Relaxed point defects in Bi2Si2O7 (C2/m)

Each is one defect in a periodic cell, named by the atoms that it adds and removes. Nearby atoms may have rearranged, and its site needn't be the most stable one. Unless it was free, the lattice is the bulk crystal's, which may come from another functional.

O in place of one Bi atom (Bi15O57Si16, charge +1), loosely relaxed in r2SCAN:
88
Lattice="5.4396 0 9.297 7.0934 9.2706 0.015 -7.0934 9.2706 -0.015" pbc="T T T"
Bi -0.159 6.293 0.012
Bi 3.45 7.408 0.03
Bi -0.129 15.68 0.206
O 1.481 10.658 1.005
O -2.208 12.365 0.956
O -5.445 8.052 1.07
O 1.831 1.518 1.195
O -1.777 3.371 1.164
O 4.848 5.789 1.161
O -2.233 5.955 1.236
O 1.618 7.954 1.155
O 4.331 9.332 1.233
O -2.812 9.351 1.163
O 0.676 13.639 1.208
O -0.396 3.047 1.393
O 0.401 4.293 1.4
Si 1.194 9.336 1.908
Si -5.77 9.399 1.919
Si -2.537 13.674 1.936
Si 4.663 13.9 2.137
O 6.805 9.445 2.186
O 2.96 4.296 2.285
O -0.401 9.204 2.302
O 3.103 13.498 2.343
Si -2.005 9.322 2.617
Si 5.226 9.413 2.623
Si 1.47 13.675 2.639
Si 1.426 4.402 2.791
O 2.058 9.414 3.31
O -1.621 13.65 3.286
O 1.184 15.111 3.327
O 1.156 5.859 3.406
O -2.46 7.953 3.386
O -5.049 9.297 3.389
O 4.928 8.058 3.49
O -2.329 10.648 3.493
O 4.838 10.754 3.467
O 5.52 13.898 3.507
O 1.043 12.415 3.579
O 1.068 3.15 3.734
Bi 2.856 7.536 4.488
Bi 6.335 6.386 4.593
Bi -0.719 6.519 4.589
Bi 2.613 11.109 4.634
Bi 2.806 16.705 4.573
Bi 2.654 1.738 4.747
Bi -0.997 12.104 4.786
Bi 6.139 12.116 4.855
O 4.065 3.488 5.741
O 4.266 6.145 5.675
O 0.74 10.521 5.68
O 4.388 15.443 5.725
O 0.903 7.825 5.844
O 7.801 10.549 5.793
O -0.193 4.837 5.906
O 7.562 7.852 5.864
O 3.449 9.196 5.86
O 4.137 12.746 5.904
O 3.402 18.344 5.895
O 7.006 4.666 6.027
Si 3.823 4.846 6.596
Si 0.406 9.207 6.557
Si 7.373 9.254 6.668
Si 3.933 14.169 6.653
O -1.206 9.13 6.776
O 2.343 14.469 6.946
O 2.226 5.015 6.961
O 5.802 9.531 7.099
Si 0.645 4.823 7.311
Si 4.198 9.245 7.316
Si 4.32 18.385 7.274
Si 0.841 13.954 7.365
O 3.916 1.232 7.993
O 4.643 4.831 7.979
O 8.285 9.239 8.04
O 1.176 9.32 8.029
O 0.908 12.44 7.992
O 7.48 12.642 8.031
O 3.667 10.605 8.103
O 4.753 14.102 8.072
O 3.995 7.89 8.18
O 4.043 17.078 8.201
O 7.298 15.339 8.299
O 7.396 5.818 8.436
Bi 9.262 10.965 9.134
Bi 5.62 12.061 9.094
Bi 1.864 11.039 9.235
Bi 1.812 7.449 9.254

O in place of one Bi atom (Bi15O57Si16, charge -1), loosely relaxed in r2SCAN:
88
Lattice="5.4396 0 9.297 7.0934 9.2706 0.015 -7.0934 9.2706 -0.015" pbc="T T T"
Bi -3.648 7.556 0.097
Bi 3.454 7.462 0.162
Bi -0.081 15.666 0.173
O 1.435 10.712 1.014
O -1.869 12.363 1.031
O -1.759 3.296 1.103
O -0.321 2.968 1.218
O 4.944 5.786 1.237
O 1.553 8.035 1.217
O 4.296 9.459 1.24
O 0.709 13.655 1.194
O 1.546 17.3 1.202
O 1.668 1.454 1.253
O 0.466 4.205 1.339
O -2.063 5.923 1.288
O -2.821 9.321 1.27
Si -2.374 13.62 1.933
Si 1.224 0.132 2.029
Si 1.168 9.422 1.967
O 3.089 4.068 2.149
Si 4.744 13.826 2.09
O 3.162 13.499 2.253
O -0.407 9.352 2.405
O 6.714 9.368 2.408
Si 1.534 13.642 2.604
Si 1.554 4.256 2.697
Si -2.02 9.37 2.686
Si 5.104 9.462 2.672
O 1.347 5.735 3.261
O 1.253 15.064 3.322
O 4.694 8.076 3.431
O 2.065 9.476 3.353
O -1.58 13.697 3.369
O 2.031 0.006 3.472
O -2.383 8.012 3.517
O 5.563 13.764 3.476
O -2.368 10.697 3.583
O 4.746 10.777 3.566
O 1.123 12.392 3.57
O 1.129 3.069 3.701
Bi 6.384 6.444 4.428
Bi -0.654 6.495 4.434
Bi 2.827 7.5 4.495
Bi 2.823 16.656 4.591
Bi 2.644 1.683 4.824
Bi 2.568 11.07 4.8
Bi -1.001 12.142 4.848
Bi 6.141 12.118 4.889
O 4.345 6.192 5.614
O 4.096 3.539 5.713
O 0.645 10.435 5.733
O 4.564 15.504 5.716
O -0.129 4.84 5.843
O 0.709 7.771 5.776
O 7.741 7.778 5.766
O 4.174 12.816 5.836
O 6.973 4.869 5.864
O 3.405 9.097 5.911
O 7.779 10.475 5.854
O 3.367 18.277 5.932
Si 3.868 4.912 6.547
Si 0.316 9.113 6.611
Si 7.425 9.108 6.644
Si 3.975 14.239 6.579
O 2.381 14.652 6.674
O 2.273 5.13 6.871
O -1.279 9.095 6.935
O 5.838 9.141 7.009
Si 0.871 14.166 7.178
Si 0.7 4.866 7.265
Si 4.232 9.142 7.335
Si 4.231 18.374 7.333
O 0.962 12.678 7.737
O 3.8 1.269 7.933
O 4.684 4.86 7.931
O 1.158 9.186 8.019
O 7.574 12.684 7.962
O 8.28 9.159 8.061
O 3.845 10.514 8.081
O 4.668 14.12 8.051
O 0.213 6.1 8.224
O 3.936 7.805 8.231
O 7.46 6.031 8.27
O 3.921 17.099 8.294
Bi 9.143 11.034 9.079
Bi 5.474 12.042 9.067
Bi 1.75 11.152 9.214
Bi 5.302 6.32 9.29

O in place of one Bi atom (Bi15O57Si16, charge -3), loosely relaxed in r2SCAN:
88
Lattice="5.4396 0 9.297 7.0934 9.2706 0.015 -7.0934 9.2706 -0.015" pbc="T T T"
Bi 3.877 11.116 0.02
Bi -3.734 11.163 0.193
Bi 0.024 12.037 0.17
O -2.246 5.802 0.947
O 1.556 17.126 0.941
O 5.206 6.139 1.049
O 1.661 7.818 1.047
O -2.787 8.961 1.207
O 4.303 9.186 1.232
O 1.551 10.517 1.181
O 0.818 14.175 1.249
O -2.024 12.726 1.299
O 1.634 1.281 1.409
O 0.769 4.767 1.355
O 5.368 12.099 1.573
Si 1.25 9.119 1.926
Si 4.797 4.881 2.009
Si 1.235 18.361 1.953
O 4.06 12.628 2.116
O 3.209 5.055 2.345
O -0.348 8.981 2.291
O 6.735 9.047 2.323
Si 4.455 14.246 2.273
Si -1.954 9.009 2.607
Si 1.624 4.897 2.701
Si 5.145 9.07 2.651
Si 1.385 14.294 2.765
O 2.988 14.748 2.814
O 5.608 4.858 3.443
O -1.482 4.959 3.408
O 2.067 9.148 3.359
O -2.302 10.409 3.354
O 2.082 18.224 3.364
O 4.758 7.701 3.456
O 1.203 12.86 3.478
O 1.386 3.547 3.58
O 1.223 6.198 3.626
O -2.306 7.728 3.554
O 4.821 10.323 3.618
O 0.801 15.56 3.612
Bi 6.427 12.167 4.27
Bi 2.832 1.693 4.413
Bi 2.896 11.109 4.411
Bi -0.735 12.123 4.472
Bi 2.694 7.526 4.772
Bi 2.627 16.646 4.751
Bi -0.816 6.514 4.861
Bi 6.076 6.457 4.909
O 4.283 3.051 5.634
O 0.734 10.747 5.644
O 7.842 10.705 5.619
O 4.307 12.517 5.615
O 3.963 5.678 5.708
O -3.653 9.291 5.776
O 6.948 13.7 5.813
O 7.847 8.021 5.856
O 0.851 8.066 5.946
O 3.41 9.577 5.911
O -0.172 13.734 5.887
O 4.43 15.21 5.944
Si 3.829 4.318 6.591
Si 7.497 9.434 6.589
Si 0.399 9.483 6.609
Si 3.966 13.789 6.579
O 2.334 13.952 6.715
O -1.221 9.368 6.813
O 5.891 9.434 6.892
O 2.244 4.084 6.979
Si 4.275 0.089 7.219
Si 0.78 13.755 7.238
Si 4.301 9.461 7.287
Si 7.738 13.611 7.251
O 4.695 4.421 7.941
O 3.899 8.022 7.922
O 3.889 1.404 8.041
O 0.387 5.773 7.952
O 8.336 9.427 8.003
O 4.671 13.699 8.05
O 3.929 17.275 8.04
O 7.433 5.826 8.071
O 1.163 9.524 8.059
O 7.261 12.348 8.15
O 0.66 12.423 8.102
O 4.034 10.716 8.282
Bi 1.979 7.515 9.026
Bi 8.964 7.516 9.148
Bi 5.488 15.67 9.071
Bi 5.42 6.016 9.164

O in place of one Bi atom (Bi15O57Si16, charge -5), loosely relaxed in r2SCAN:
88
Lattice="5.4396 0 9.297 7.0934 9.2706 0.015 -7.0934 9.2706 -0.015" pbc="T T T"
Bi 3.512 7.534 0.086
Bi -3.479 7.62 0.052
Bi -4.287 11.169 0.053
Bi -0.032 6.06 0.179
Bi 0.008 15.758 0.218
O -6.084 10.097 0.298
O 1.633 10.769 0.984
O -2.11 5.837 1.236
O 1.657 8.054 1.232
O -2.786 9.424 1.158
O 4.31 9.525 1.163
O 4.699 12.447 1.236
O -2.079 12.532 1.159
O 0.813 4.358 1.263
O 5.038 5.941 1.332
O 0.741 13.832 1.28
O 1.713 17.207 1.334
Si 1.227 0.215 1.882
Si 1.269 9.482 1.887
Si -2.39 13.813 2.073
Si 4.578 13.782 2.095
O 2.149 1.653 2.209
O -0.345 9.497 2.168
O 6.715 9.474 2.392
O 3.125 4.536 2.568
Si -1.936 9.447 2.556
Si 5.109 9.506 2.611
Si 1.484 4.529 2.717
O 3.04 13.97 2.662
Si 1.41 13.841 2.761
O 1.087 5.986 3.339
O -2.28 8.071 3.345
O 4.686 8.099 3.31
O 2.039 9.522 3.341
O 5.54 13.778 3.439
O 8.915 9.063 3.541
O -2.243 10.721 3.531
O -1.515 13.83 3.478
O 0.948 15.231 3.462
O 4.709 10.758 3.582
O 1.063 12.514 3.64
O 1.062 3.4 3.82
Bi 2.582 1.681 4.392
Bi 2.764 7.498 4.392
Bi 2.782 16.646 4.448
Bi -0.811 6.504 4.518
Bi 6.26 6.572 4.604
Bi 2.61 11.087 4.786
Bi -1.034 12.199 4.919
Bi 6.167 12.157 4.872
O 0.647 10.403 5.644
O 4.05 3.504 5.733
O 4.061 6.147 5.699
O 0.813 7.739 5.702
O 7.994 7.669 5.756
O 3.402 9.129 5.827
O 7.759 10.419 5.761
O 4.171 12.808 5.845
O 3.419 18.251 5.805
O -0.191 4.839 5.893
O 6.888 4.931 5.905
O 4.461 15.471 5.862
Si 7.509 9.025 6.535
Si 0.378 9.08 6.539
Si 3.765 4.825 6.626
O 5.89 8.729 6.624
Si 3.932 14.175 6.672
O -1.227 8.958 6.786
O 2.313 14.407 6.822
O 2.184 4.832 7.088
Si 7.845 4.818 7.244
Si 4.373 9.099 7.182
Si 4.27 18.36 7.208
Si 7.66 14.066 7.356
O 0.56 12.572 7.676
O 4.369 10.583 7.791
O 3.908 1.241 7.852
O 1.268 9.192 7.897
O 4.675 4.799 7.951
O 8.209 9.094 8.002
O 7.255 12.658 8.039
O 4.651 14.068 8.139
O 0.201 6.106 8.231
O 3.962 7.913 8.196
O 3.935 17.117 8.22
O 7.456 5.969 8.326
Bi 9.245 11.168 9.024
Bi 5.336 12.063 9.236

O in place of one Bi atom (Bi15O57Si16, charge -4, atomic moments summing to 0.8 μB), loosely relaxed in r2SCAN:
88
Lattice="5.4396 0 9.297 7.0934 9.2706 0.015 -7.0934 9.2706 -0.015" pbc="T T T"
Bi -3.49 7.502 0.03
Bi -0.016 6.064 0.125
Bi 3.496 7.533 0.093
O -6.066 10.104 0.24
Bi -0.053 15.736 0.216
O 1.355 10.691 1.01
O -2.065 12.442 1.07
O -2.047 5.844 1.227
O -5.456 8.079 1.167
O -2.734 9.293 1.19
O 4.311 9.544 1.193
O 4.783 12.452 1.206
O 0.709 13.714 1.233
O 0.765 4.41 1.263
O 4.998 5.865 1.32
O 1.685 8.006 1.276
Si 1.245 0.266 1.905
Si 1.19 9.395 1.953
Si -2.397 13.716 2.02
O 2.205 1.642 2.115
Si 4.611 13.782 2.066
O -0.374 9.137 2.386
O 6.738 9.653 2.392
O 3.129 4.358 2.492
Si -1.984 9.294 2.639
Si 5.132 9.57 2.631
O 3.044 13.959 2.564
Si 1.502 4.489 2.69
Si 1.414 13.804 2.703
O 4.787 8.148 3.347
O 2.047 9.554 3.348
O 0.943 15.233 3.329
O 1.239 5.926 3.406
O -2.485 7.968 3.436
O -1.516 13.7 3.413
O 5.527 13.786 3.436
O 8.916 9.042 3.515
O -2.236 10.634 3.529
O 4.68 10.807 3.597
O 1.082 12.517 3.641
O 1.038 3.335 3.756
Bi 2.555 1.685 4.357
Bi -0.751 6.493 4.435
Bi 2.783 7.545 4.403
Bi 6.248 6.488 4.539
Bi 2.721 16.659 4.6
Bi 2.598 11.13 4.806
Bi -1.029 12.142 4.905
Bi 6.171 12.158 4.859
O 4.036 3.486 5.711
O 4.094 6.135 5.673
O 0.817 7.753 5.686
O 0.664 10.424 5.696
O -0.153 4.864 5.849
O 7.681 7.789 5.78
O 3.401 9.18 5.844
O 7.798 10.5 5.774
O 4.55 15.507 5.79
O 6.945 4.858 5.916
O 4.198 12.822 5.904
O 3.364 18.285 5.886
Si 0.378 9.077 6.546
Si 3.781 4.818 6.604
Si 7.403 9.17 6.608
Si 3.972 14.246 6.63
O 2.363 14.614 6.673
O -1.235 8.995 6.765
O 5.799 9.256 6.957
O 2.208 4.886 7.087
Si 0.873 14.119 7.199
Si 4.285 18.378 7.244
Si 4.183 9.208 7.302
Si 7.678 14.091 7.323
O 0.978 12.619 7.721
O 3.956 1.265 7.914
O 4.705 4.767 7.922
O 1.233 9.116 7.932
O 8.242 9.119 8.011
O 3.775 10.587 8.045
O 7.294 12.667 7.982
O 4.614 14.154 8.127
O 0.172 6.107 8.218
O 3.884 7.873 8.165
O 3.982 17.123 8.246
O 7.516 5.969 8.311
Bi 9.306 11.155 9.029
Bi 5.387 12.069 9.139
Bi 1.605 11.104 9.282

Si in place of one O atom (Bi16O55Si17, charge +2), loosely relaxed in r2SCAN:
88
Lattice="5.4396 0 9.297 7.0934 9.2706 0.015 -7.0934 9.2706 -0.015" pbc="T T T"
Bi 0.015 6.493 0
Bi -3.586 7.481 0.165
Bi 3.513 7.494 0.282
O -2.127 12.682 0.928
O 5.158 12.532 1.01
O -1.885 5.962 1.127
O 1.489 10.626 1.088
O 0.756 4.568 1.176
O 5.391 6.159 1.2
O 0.668 13.916 1.241
O 4.207 9.479 1.336
O 1.239 17.177 1.377
O 1.238 7.933 1.458
Si -4.532 10.856 1.463
O -3.153 9.889 1.646
Si -2.259 14.025 1.823
Si -2.313 4.583 1.886
O 3.241 5.195 1.969
Si 1.021 9.422 2.082
O 3.164 13.925 2.119
Si 8.152 9.265 2.236
Si 1.838 4.475 2.404
O -0.58 9.7 2.407
O 2.275 2.846 2.579
O 6.592 9.625 2.562
Si 1.595 13.864 2.591
Si 4.963 9.492 2.777
Si -2.127 9.494 2.886
O -1.59 13.864 3.312
O -2.422 7.999 3.397
O 1.32 12.504 3.449
O 5.499 13.771 3.371
O 4.607 8.103 3.527
O 1.892 9.445 3.482
O 1.263 15.18 3.5
O 9.01 9.265 3.66
O 4.569 10.809 3.674
O 1.288 5.116 3.757
O -2.463 10.646 3.992
Bi -0.656 6.306 4.496
Bi 6.358 6.511 4.464
Bi 2.757 7.463 4.608
Bi 6.132 12.094 4.737
Bi -0.883 12.192 4.665
Bi 2.795 16.648 4.652
Bi 2.529 11.085 4.793
Bi 2.638 1.715 5.03
O 4.219 6.047 5.72
O 4.489 15.328 5.739
O 4.343 3.309 5.798
O 6.909 4.905 5.821
O 7.87 7.739 5.791
O 0.655 7.791 5.787
O 4.361 12.591 5.821
O 0.514 10.51 5.931
O 3.372 9.08 5.964
O 10.437 9.172 6.026
O 7.5 10.426 5.989
O 6.895 14.034 6.029
Si 3.906 4.688 6.554
Si 3.998 14.012 6.569
Si 7.367 8.985 6.728
Si 0.259 9.087 6.686
O 2.344 14.071 6.673
O 2.317 4.459 6.831
O 5.801 8.586 7.054
O -1.318 8.971 7.138
Si 7.853 4.922 7.162
Si 0.781 4.694 7.334
Si 4.237 8.976 7.362
Si 11.275 9.176 7.443
O 0.288 12.817 7.894
O 4.708 4.68 8
O 3.87 1.356 8.099
O 1.141 9.178 8.085
O 4.645 13.956 8.054
O 0.733 6.049 8.248
O 7.633 6.166 8.165
O 3.685 7.698 8.247
O 8.207 9.108 8.151
O 4.149 10.329 8.222
O 7.394 12.659 8.185
O 10.82 7.897 8.344
Bi 1.967 11.406 8.387
Bi 5.368 2.93 9.092
Bi 8.879 11.055 9.229
Bi 5.466 15.765 9.216
Bi 5.402 12.126 9.273

Si in place of one O atom (Bi16O55Si17, charge +4), loosely relaxed in r2SCAN:
88
Lattice="5.4396 0 9.297 7.0934 9.2706 0.015 -7.0934 9.2706 -0.015" pbc="T T T"
Bi -0.2 6.519 0.122
Bi -0.195 12.024 0.137
Bi -0.021 2.983 0.293
Bi -0.023 15.564 0.278
Si 6.024 9.268 0.428
O 1.687 7.896 0.954
O 1.689 10.639 0.967
O -5.025 7.849 1.051
O 4.404 9.256 1.094
O -5.017 10.694 1.057
O 4.925 5.946 1.156
O -2.287 5.999 1.155
O -2.28 12.544 1.16
O 4.925 12.598 1.169
O 0.727 4.738 1.332
O 0.734 13.822 1.328
O -2.859 9.263 1.392
Si -4.549 9.268 1.687
Si 1.36 9.264 1.76
Si 4.599 4.628 2.068
Si 4.598 13.921 2.073
O -0.217 9.261 2.155
O 3.064 4.689 2.628
O 3.063 13.857 2.638
Si -1.787 9.263 2.69
Si 1.448 4.698 2.798
Si 4.169 9.254 2.772
Si 1.445 13.857 2.798
O 2.462 9.258 3.015
O -4.843 9.267 3.285
O -1.532 4.665 3.405
O 4.621 7.865 3.416
O 4.64 10.637 3.413
O -1.532 13.886 3.401
O 1.032 3.288 3.523
O -2.091 7.921 3.529
O -2.085 10.609 3.526
O 1.03 15.265 3.528
O 1.064 6.05 3.618
O 1.051 12.502 3.608
Bi 2.767 1.855 4.522
Bi 2.755 16.687 4.529
Bi 6.24 6.426 4.669
Bi 6.254 12.11 4.661
Bi -0.87 6.455 4.775
Bi 2.777 7.286 4.785
Bi 2.787 11.255 4.761
Bi -0.861 12.083 4.768
O 7.984 7.887 5.685
O 7.988 10.664 5.676
O 0.81 7.901 5.771
O 3.434 9.288 5.849
O 0.826 10.662 5.772
O 6.962 4.729 5.913
O 4.066 5.792 5.878
O 10.479 9.279 5.906
O 4.056 12.717 5.898
O 6.962 13.802 5.913
O 4.095 3.093 6.081
O 4.1 15.424 6.069
Si 0.444 9.283 6.543
Si 7.583 9.278 6.451
O 5.966 9.284 6.601
O -1.191 9.296 6.676
Si 3.776 4.498 6.821
Si 3.774 14.028 6.823
Si -2.723 9.285 7.139
Si 4.43 9.275 7.162
O 2.185 4.509 7.295
O 2.183 14.036 7.299
Si 7.634 4.727 7.381
Si 7.636 13.81 7.38
O 8.303 9.277 7.932
O 4.137 7.919 8.008
O 1.17 9.276 8
O 4.142 10.601 8.054
O 7.246 3.361 8.186
O 4.68 4.627 8.205
O 7.169 6.083 8.166
O 7.177 12.459 8.174
O 4.681 13.907 8.204
O 7.248 15.182 8.176
O 4.134 17.388 8.345
O 4.129 1.166 8.36
Bi 1.878 7.238 8.864
Bi 1.883 11.307 8.865
Bi 8.818 7.305 9.006
Bi 8.816 11.239 9.021

Si in place of one O atom (Bi16O55Si17, charge -2), loosely relaxed in r2SCAN:
88
Lattice="5.4396 0 9.297 7.0934 9.2706 0.015 -7.0934 9.2706 -0.015" pbc="T T T"
Bi 3.444 11.065 0.154
Bi -3.715 11.198 0.203
Bi -0.095 12.042 0.204
O 5.227 6.124 1.039
O -2.04 6.146 1.056
O 1.753 7.832 1.079
O 5.063 12.731 1.103
O 1.499 16.951 1.092
O 0.713 14.07 1.241
O 0.673 4.825 1.29
O -2.871 9.081 1.285
O 4.361 9.084 1.264
O 1.492 10.461 1.26
O -2.085 12.687 1.255
Si 1.189 1.748 1.933
Si -2.365 4.814 1.93
Si 4.762 4.866 1.959
Si 1.223 9.053 2.014
O 3.159 5.073 2.171
O -0.399 8.862 2.211
Si 1.057 18.06 2.204
O 3.137 14.082 2.341
Si 1.598 5.015 2.647
O 6.598 8.434 2.719
Si -1.976 8.997 2.661
Si 1.522 14.065 2.663
Si 5.013 8.949 2.753
O -1.504 4.762 3.323
O 5.582 4.823 3.376
O 1.185 6.408 3.39
O -2.227 10.399 3.446
O 1.182 12.673 3.422
O 1.962 9.148 3.467
O 4.836 10.381 3.484
O 2.097 18.067 3.492
O -2.336 7.717 3.61
O 4.38 7.706 3.602
O 1.151 15.345 3.593
O 1.45 3.875 3.781
Bi 6.583 12.058 4.246
Bi 2.781 1.683 4.332
Bi 2.852 11.116 4.503
Bi -0.763 12.142 4.59
Bi 6.163 6.485 4.697
Bi -0.84 6.367 4.772
Bi 2.544 7.522 4.884
Bi 2.715 16.594 4.93
O 4.135 5.861 5.612
O 7.844 10.621 5.621
O 4.174 12.471 5.702
O 4.423 3.213 5.812
O 0.785 10.846 5.774
O 3.44 0.014 5.874
O 7.899 7.926 5.935
O 0.423 8.173 5.906
O 3.393 9.502 5.916
O 6.935 13.657 5.92
O -0.106 13.885 5.879
O 4.471 15.15 6.043
Si 3.9 4.562 6.55
Si 7.499 9.355 6.591
Si 0.269 9.578 6.68
Si 3.95 13.74 6.664
O 5.881 9.263 6.827
O 2.318 4.346 6.91
O 2.337 13.986 6.944
O -1.311 9.871 7.03
Si 4.2 0.226 7.303
Si 4.312 9.407 7.272
Si 7.817 13.656 7.285
Si 0.733 13.907 7.293
O 4.681 4.878 7.957
O 3.864 8.011 7.986
O 8.257 9.426 8.049
O 0.446 5.776 8.064
O 7.415 5.978 8.122
O 1.067 9.477 8.109
O 4.711 13.627 8.106
O 4.031 17.395 8.139
O 3.651 1.495 8.172
O 4.123 10.677 8.236
O 7.435 12.364 8.228
O 0.43 12.592 8.194
Bi 1.947 7.536 9.142
Bi 5.554 15.632 9.066
Bi 5.289 2.937 9.179
Bi 5.498 6.517 9.239
Bi 9.114 7.49 9.163

Si in place of one O atom (Bi16O55Si17, charge +3, atomic moments summing to 0.7 μB), loosely relaxed in r2SCAN:
88
Lattice="5.4396 0 9.297 7.0934 9.2706 0.015 -7.0934 9.2706 -0.015" pbc="T T T"
Bi -3.563 7.421 0.191
Bi 3.512 7.485 0.27
O -2.17 12.681 0.931
O 5.127 12.525 1.026
O -1.875 5.951 1.113
O 1.487 10.63 1.073
O 0.758 4.575 1.186
O 5.394 6.147 1.192
O 0.662 13.911 1.234
O 4.19 9.472 1.323
O 1.248 7.934 1.44
O 1.228 17.202 1.353
O -3.136 9.947 1.646
Si -4.517 10.859 1.599
Si -2.267 14.023 1.831
Si -2.321 4.587 1.893
O 3.242 5.221 2.008
Si 1.03 9.421 2.066
O 3.157 13.965 2.125
Si 8.107 9.238 2.249
Si 1.828 4.516 2.419
O -0.569 9.701 2.398
O 6.576 9.662 2.523
O 2.295 2.881 2.611
Si 1.588 13.88 2.589
Si 4.948 9.493 2.76
Si -2.106 9.506 2.894
O -1.578 13.85 3.314
O -2.431 8.006 3.362
O 1.323 12.514 3.442
O 5.497 13.781 3.375
O 4.633 8.101 3.517
O 1.896 9.445 3.468
O 1.241 15.195 3.495
O 9.028 9.336 3.603
O 4.57 10.813 3.657
O 1.263 5.153 3.766
O -2.45 10.651 4
Bi -0.668 6.298 4.504
Bi 6.34 6.5 4.501
Bi 2.757 7.448 4.576
Bi 2.8 16.659 4.624
Bi 6.157 12.095 4.73
Bi -0.85 12.2 4.656
Bi 2.558 11.09 4.754
Bi 2.686 1.76 5.111
O 4.202 6.047 5.745
O 4.417 15.314 5.727
O 4.368 3.316 5.795
O 6.923 4.865 5.839
O 0.672 7.807 5.769
O 7.861 7.771 5.764
O 4.38 12.572 5.815
O 3.365 9.052 5.931
O 10.45 9.159 6.014
O 0.61 10.541 6.043
O 7.525 10.455 6.001
O 6.881 14.034 6.034
Si 3.9 4.679 6.564
Si 3.988 13.983 6.567
Si 7.369 9.007 6.722
Si 0.282 9.078 6.699
O 2.341 13.947 6.72
O 2.312 4.403 6.821
O 5.797 8.641 7.062
O -1.304 8.981 7.112
Si 7.852 4.863 7.194
Si 0.78 4.676 7.332
Si 4.22 8.983 7.329
Si 11.291 9.173 7.431
O 0.284 12.773 7.947
O 4.698 4.664 8.012
O 4.662 13.959 8.042
O 3.862 1.365 8.053
O 1.136 9.132 8.122
O 8.216 9.098 8.141
O 4.066 10.397 8.104
O 0.767 6.039 8.234
O 7.638 6.143 8.153
O 7.369 12.657 8.196
O 3.697 7.74 8.274
O 10.839 7.902 8.344
Bi 1.938 11.295 8.364
Bi 5.327 2.914 9.12
Bi 8.855 11.048 9.214
Bi 5.456 15.764 9.193
Bi 5.47 6.492 9.288
Bi 5.39 12.151 9.289

Si in place of one O atom (Bi16O55Si17, charge +1, atomic moments summing to 0.7 μB), loosely relaxed in r2SCAN:
88
Lattice="5.4396 0 9.297 7.0934 9.2706 0.015 -7.0934 9.2706 -0.015" pbc="T T T"
Bi -0.024 6.507 0.071
Bi -3.591 7.478 0.174
Bi 3.493 7.463 0.322
O -2.08 12.679 0.893
O 5.159 12.502 1.005
O 1.481 10.649 1.082
O 0.738 4.554 1.185
O -1.937 5.916 1.174
O 0.68 13.859 1.218
O -1.643 15.418 1.227
O 4.181 9.45 1.322
O 1.312 7.956 1.421
Si -4.513 10.868 1.424
O 1.283 17.184 1.365
O -3.153 9.896 1.64
Si -2.233 14.005 1.811
Si -2.311 4.524 1.94
O 3.262 5.18 1.884
Si 1.042 9.428 2.072
Si 8.163 9.275 2.217
O 3.161 13.81 2.151
Si 1.865 4.47 2.372
O -0.572 9.653 2.378
O 2.352 2.861 2.528
O 6.584 9.571 2.5
Si 1.585 13.809 2.586
Si 4.96 9.481 2.754
Si -2.118 9.505 2.879
O -1.609 13.824 3.315
O -2.431 8.008 3.376
O 5.526 13.716 3.404
O 4.601 8.099 3.511
O 1.895 9.44 3.472
O 1.288 12.463 3.456
O 1.257 15.133 3.475
O 4.571 10.805 3.63
O 1.373 5.197 3.704
O 8.989 9.285 3.657
O -2.441 10.648 3.991
Bi -0.664 6.221 4.448
Bi 6.361 6.482 4.415
Bi 2.734 7.479 4.606
Bi 2.814 16.65 4.628
Bi -0.895 12.158 4.694
Bi 2.592 11.134 4.768
Bi 6.186 11.935 4.922
Bi 2.558 1.718 5.015
O 4.26 6.064 5.706
O 4.08 12.764 5.702
O 4.364 3.319 5.838
O 6.891 4.924 5.832
O 7.855 7.698 5.805
O 0.651 7.812 5.765
O 4.479 15.426 5.757
O 3.393 9.091 5.969
O 10.438 9.126 6.019
O 0.494 10.536 6.001
O 6.91 14.029 6.021
O 7.67 10.37 6.081
Si 3.937 4.717 6.552
Si 3.905 14.116 6.561
Si 0.252 9.08 6.692
O 2.34 4.531 6.808
Si 7.405 8.923 6.779
O 2.286 14.347 6.809
O 5.813 8.661 7.084
Si 7.782 5.01 7.204
O -1.319 8.942 7.154
Si 0.805 4.72 7.319
Si 4.231 8.973 7.373
Si 11.269 9.14 7.438
O 7.384 3.615 7.953
O 4.708 4.713 8.021
O 4.657 13.99 8.004
O 3.864 1.32 8.098
O 1.149 9.153 8.086
O 0.732 6.069 8.239
O 7.456 6.243 8.2
O 3.686 7.665 8.219
O 8.231 9.046 8.2
O 7.455 12.677 8.171
O 4.082 10.297 8.274
Bi 1.95 11.406 8.314
O 10.827 7.873 8.364
Bi 5.373 2.937 9.092
Bi 8.895 11.043 9.226
Bi 5.416 12.129 9.211
Bi 5.452 15.772 9.205
